Relaxed structures: Fm-3m LiCl(100) on F-43m InP(100)

5 cells of LiCl(100) on 4 of InP(100), with [031] along [01-1]; the film is strained by +3.6% and +3.6% in the plane and −2.1% along its normal. The learned potential PET-MAD placed the film on the substrate, for up to three pairs of terminations. DFT then relaxed up to 6 Å on each side of the interface, with the rest of the substrate held and the rest of the film rigid, and the same atoms of each slab alone.

The interface (40 Cl, 32 In, 40 Li and 32 P atoms), relaxed in r2SCAN+rVV10:
144
Lattice="0 8.3241 0 -8.3241 0 0 0 0 56" pbc="T T F"
In -0.001 0.005 7.146
In -4.163 4.167 7.146
P -4.161 1.784 7.352
P 0.001 2.387 7.354
P -8.323 5.946 7.352
P -4.161 6.549 7.354
In -6.242 2.08 8.907
In -2.084 2.08 8.908
In -6.247 6.242 8.908
In -2.08 6.242 8.907
P -6.236 4.16 10.395
P -2.088 4.161 10.395
P -6.25 8.323 10.395
P -2.074 8.322 10.395
In -4.162 0 11.858
In 0 0 11.858
In -4.162 4.162 11.858
In 0 4.162 11.858
P -4.162 2.081 13.33
P 0 2.081 13.33
P -4.162 6.243 13.33
P 0 6.243 13.33
In -6.243 2.081 14.801
In -2.081 2.081 14.801
In -6.243 6.243 14.801
In -2.081 6.243 14.801
P -6.243 0 16.273
P -2.081 0 16.273
P -6.243 4.162 16.273
P -2.081 4.162 16.273
In -4.162 0 17.744
In 0 0 17.744
In -4.162 4.162 17.744
In 0 4.162 17.744
P -4.162 2.081 19.216
P 0 2.081 19.216
P -4.162 6.243 19.216
P 0 6.243 19.216
In -6.243 2.081 20.687
In -2.081 2.081 20.687
In -6.243 6.243 20.687
In -2.081 6.243 20.687
P -6.243 0 22.159
P -2.081 0 22.159
P -6.243 4.162 22.159
P -2.081 4.162 22.159
In -4.162 0 23.63
In 0 0 23.63
In -4.162 4.162 23.63
In 0 4.162 23.63
P -8.31 2.093 25.117
P -4.165 2.071 25.117
P -8.315 6.235 25.09
P -4.173 6.25 25.091
In -2.082 6.235 26.548
In -6.235 2.095 26.623
In -2.075 2.076 26.598
In -6.245 6.241 26.579
P -2.368 4.177 28.117
P -6.551 8.314 28.139
P -1.79 8.292 28.112
P -5.923 4.191 28.166
In -8.317 4.319 28.554
In -4.164 8.163 28.571
Li -7.352 0.024 30.699
Li -5.314 4.321 30.897
Cl -8.14 5.383 31.153
Cl -4.385 7.147 31.154
Cl -6.26 2.105 31.377
Cl -1.26 0.576 31.534
Cl -2.994 3.716 31.548
Li -2.119 6.245 31.497
Li -3.667 1.359 31.684
Li -0.64 2.933 31.692
Li -1.166 0.396 33.941
Li -6.293 2.091 33.866
Cl -5.474 4.674 33.867
Li -7.868 5.487 33.925
Cl -2.108 6.289 33.916
Li -4.697 7.103 33.919
Cl -7.091 7.91 33.897
Cl -3.828 1.249 33.991
Cl -0.406 3.002 33.992
Li -3.065 3.862 33.952
Cl -1.285 0.461 36.415
Li -3.783 1.293 36.415
Cl -6.28 2.126 36.415
Li -0.453 2.958 36.415
Cl -2.95 3.791 36.415
Li -5.447 4.623 36.415
Cl -7.944 5.455 36.415
Li -2.118 6.288 36.415
Cl -4.615 7.12 36.415
Li -7.112 7.953 36.415
Li -1.285 0.461 38.904
Cl -3.783 1.293 38.904
Li -6.28 2.126 38.904
Cl -0.453 2.958 38.904
Li -2.95 3.791 38.904
Cl -5.447 4.623 38.904
Li -7.944 5.455 38.904
Cl -2.118 6.288 38.904
Li -4.615 7.12 38.904
Cl -7.112 7.953 38.904
Cl -1.285 0.461 41.392
Li -3.783 1.293 41.392
Cl -6.28 2.126 41.392
Li -0.453 2.958 41.392
Cl -2.95 3.791 41.392
Li -5.447 4.623 41.392
Cl -7.944 5.455 41.392
Li -2.118 6.288 41.392
Cl -4.615 7.12 41.392
Li -7.112 7.953 41.392
Li -1.285 0.461 43.88
Cl -3.783 1.293 43.88
Li -6.28 2.126 43.88
Cl -0.453 2.958 43.88
Li -2.95 3.791 43.88
Cl -5.447 4.623 43.88
Li -7.944 5.455 43.88
Cl -2.118 6.288 43.88
Li -4.615 7.12 43.88
Cl -7.112 7.953 43.88
Cl -1.288 0.458 46.342
Cl -6.282 2.123 46.342
Cl -2.953 3.788 46.342
Cl -7.947 5.452 46.342
Cl -4.617 7.117 46.342
Li -3.768 1.301 46.403
Li -0.438 2.966 46.403
Li -5.433 4.631 46.403
Li -2.103 6.296 46.403
Li -7.097 7.961 46.403
Li -1.281 0.464 48.728
Li -6.275 2.129 48.728
Li -2.945 3.794 48.728
Li -7.94 5.458 48.728
Li -4.61 7.123 48.728
Cl -3.782 1.291 48.902
Cl -0.452 2.955 48.902
Cl -5.447 4.62 48.902
Cl -2.117 6.285 48.902
Cl -7.111 7.95 48.902

The strained slab of Fm-3m LiCl(100) alone (40 Cl and 40 Li atoms), relaxed in r2SCAN+rVV10:
80
Lattice="0 8.3241 0 -8.3241 0 0 0 0 30.72" pbc="T T F"
Cl -1.275 0.462 6.606
Cl -6.269 2.127 6.606
Cl -2.94 3.791 6.606
Cl -7.934 5.456 6.606
Cl -4.605 7.121 6.606
Li -3.77 1.296 6.78
Li -0.441 2.961 6.78
Li -5.435 4.626 6.78
Li -2.106 6.29 6.78
Li -7.1 7.955 6.78
Li -1.273 0.464 9.106
Li -6.267 2.129 9.106
Li -2.938 3.794 9.106
Li -7.932 5.458 9.106
Li -4.603 7.123 9.106
Cl -3.771 1.296 9.166
Cl -0.442 2.96 9.166
Cl -5.436 4.625 9.166
Cl -2.107 6.29 9.166
Cl -7.101 7.955 9.166
Cl -1.274 0.465 11.627
Li -3.771 1.297 11.627
Cl -6.268 2.13 11.627
Li -0.442 2.962 11.627
Cl -2.939 3.795 11.627
Li -5.436 4.627 11.627
Cl -7.933 5.459 11.627
Li -2.106 6.292 11.627
Cl -4.604 7.124 11.627
Li -7.101 7.957 11.627
Li -1.274 0.465 14.116
Cl -3.771 1.297 14.116
Li -6.268 2.13 14.116
Cl -0.442 2.962 14.116
Li -2.939 3.795 14.116
Cl -5.436 4.627 14.116
Li -7.933 5.459 14.116
Cl -2.106 6.292 14.116
Li -4.604 7.124 14.116
Cl -7.101 7.957 14.116
Cl -1.274 0.465 16.604
Li -3.771 1.297 16.604
Cl -6.268 2.13 16.604
Li -0.442 2.962 16.604
Cl -2.939 3.795 16.604
Li -5.436 4.627 16.604
Cl -7.933 5.459 16.604
Li -2.106 6.292 16.604
Cl -4.604 7.124 16.604
Li -7.101 7.957 16.604
Li -1.274 0.465 19.092
Cl -3.771 1.297 19.092
Li -6.268 2.13 19.092
Cl -0.442 2.962 19.092
Li -2.939 3.795 19.092
Cl -5.436 4.627 19.092
Li -7.933 5.459 19.092
Cl -2.106 6.292 19.092
Li -4.604 7.124 19.092
Cl -7.101 7.957 19.092
Cl -1.276 0.462 21.554
Li -3.756 1.306 21.615
Cl -6.271 2.127 21.554
Li -0.427 2.97 21.615
Cl -2.941 3.792 21.554
Li -5.421 4.635 21.615
Cl -7.936 5.456 21.554
Li -2.091 6.3 21.615
Cl -4.606 7.121 21.554
Li -7.086 7.965 21.615
Li -1.269 0.468 23.94
Li -6.264 2.133 23.94
Li -2.934 3.798 23.94
Li -7.929 5.462 23.94
Li -4.599 7.127 23.94
Cl -3.77 1.295 24.114
Cl -0.441 2.959 24.114
Cl -5.435 4.624 24.114
Cl -2.106 6.289 24.114
Cl -7.1 7.954 24.114

The interface (40 Cl, 32 In, 40 Li and 32 P atoms), relaxed in r2SCAN+rVV10:
144
Lattice="0 8.3241 0 -8.3241 0 0 0 0 57.6" pbc="T T F"
P -4.158 2.026 6.546
P -8.32 6.188 6.546
In -5.768 2.087 8.368
In -2.56 2.091 8.379
In -1.606 6.25 8.368
In -6.722 6.253 8.379
P -6.248 0.008 9.78
P -2.081 0.005 9.777
P -6.243 4.167 9.777
P -2.086 4.17 9.78
In -0.003 0.025 11.275
In -0.002 4.137 11.271
In -4.165 4.187 11.275
In -4.164 8.3 11.271
P -4.162 2.081 12.739
P 0 2.081 12.739
P -4.162 6.243 12.739
P 0 6.243 12.739
In -6.243 2.081 14.211
In -2.081 2.081 14.211
In -6.243 6.243 14.211
In -2.081 6.243 14.211
P -6.243 0 15.682
P -2.081 0 15.682
P -6.243 4.162 15.682
P -2.081 4.162 15.682
In -4.162 0 17.154
In 0 0 17.154
In -4.162 4.162 17.154
In 0 4.162 17.154
P -4.162 2.081 18.625
P 0 2.081 18.625
P -4.162 6.243 18.625
P 0 6.243 18.625
In -6.243 2.081 20.097
In -2.081 2.081 20.097
In -6.243 6.243 20.097
In -2.081 6.243 20.097
P -6.243 0 21.568
P -2.081 0 21.568
P -6.243 4.162 21.568
P -2.081 4.162 21.568
In -4.162 0 23.04
In 0 0 23.04
In -4.162 4.162 23.04
In 0 4.162 23.04
P -4.162 2.081 24.511
P 0 2.081 24.511
P -4.162 6.243 24.511
P 0 6.243 24.511
In -6.229 2.074 26.006
In -2.091 2.067 25.974
In -6.266 6.244 26.023
In -2.067 6.246 25.962
P -2.036 4.163 27.404
P -2.075 8.311 27.438
P -6.224 4.146 27.54
P -6.251 0.009 27.558
In -0.019 3.721 28.928
In -4.061 4.59 28.878
In -4.109 7.83 28.909
In -0.055 0.446 28.951
P -0.79 2.103 30.58
P -3.764 6.194 30.667
Cl -1.471 0.192 33.534
Cl -6.4 1.874 33.536
Cl -3.146 3.582 33.49
Cl -8.078 5.232 33.458
Li -0.499 2.697 33.564
Li -2.256 6.054 33.643
Li -3.927 1.088 33.74
Li -5.569 4.459 33.691
Cl -4.817 6.947 33.691
Li -7.247 7.739 33.727
Li -1.441 0.231 36.033
Li -6.438 1.912 36.035
Cl -0.61 2.735 36.031
Li -3.087 3.568 36.014
Li -8.111 5.212 36.013
Cl -3.927 1.092 36.113
Cl -5.623 4.389 36.088
Cl -2.266 6.039 36.073
Li -4.772 6.895 36.094
Cl -7.304 7.729 36.106
Cl -1.447 0.235 38.559
Li -3.944 1.068 38.559
Cl -6.441 1.9 38.559
Li -0.615 2.733 38.559
Cl -3.112 3.565 38.559
Li -5.609 4.397 38.559
Cl -8.106 5.23 38.559
Li -2.279 6.062 38.559
Cl -4.777 6.895 38.559
Li -7.274 7.727 38.559
Li -1.447 0.235 41.047
Cl -3.944 1.068 41.047
Li -6.441 1.9 41.047
Cl -0.615 2.733 41.047
Li -3.112 3.565 41.047
Cl -5.609 4.397 41.047
Li -8.106 5.23 41.047
Cl -2.279 6.062 41.047
Li -4.777 6.895 41.047
Cl -7.274 7.727 41.047
Cl -1.447 0.235 43.536
Li -3.944 1.068 43.536
Cl -6.441 1.9 43.536
Li -0.615 2.733 43.536
Cl -3.112 3.565 43.536
Li -5.609 4.397 43.536
Cl -8.106 5.23 43.536
Li -2.279 6.062 43.536
Cl -4.777 6.895 43.536
Li -7.274 7.727 43.536
Li -1.447 0.235 46.024
Cl -3.944 1.068 46.024
Li -6.441 1.9 46.024
Cl -0.615 2.733 46.024
Li -3.112 3.565 46.024
Cl -5.609 4.397 46.024
Li -8.106 5.23 46.024
Cl -2.279 6.062 46.024
Li -4.777 6.895 46.024
Cl -7.274 7.727 46.024
Cl -1.45 0.232 48.486
Li -3.929 1.076 48.547
Cl -6.444 1.897 48.486
Li -0.6 2.741 48.547
Cl -3.114 3.562 48.486
Li -5.594 4.405 48.547
Cl -8.109 5.227 48.486
Li -2.265 6.07 48.547
Cl -4.779 6.892 48.486
Li -7.259 7.735 48.547
Li -1.442 0.238 50.872
Li -6.437 1.903 50.872
Li -3.107 3.568 50.872
Li -8.102 5.233 50.872
Li -4.772 6.898 50.872
Cl -3.943 1.065 51.046
Cl -0.614 2.73 51.046
Cl -5.608 4.395 51.046
Cl -2.279 6.059 51.046
Cl -7.273 7.724 51.046
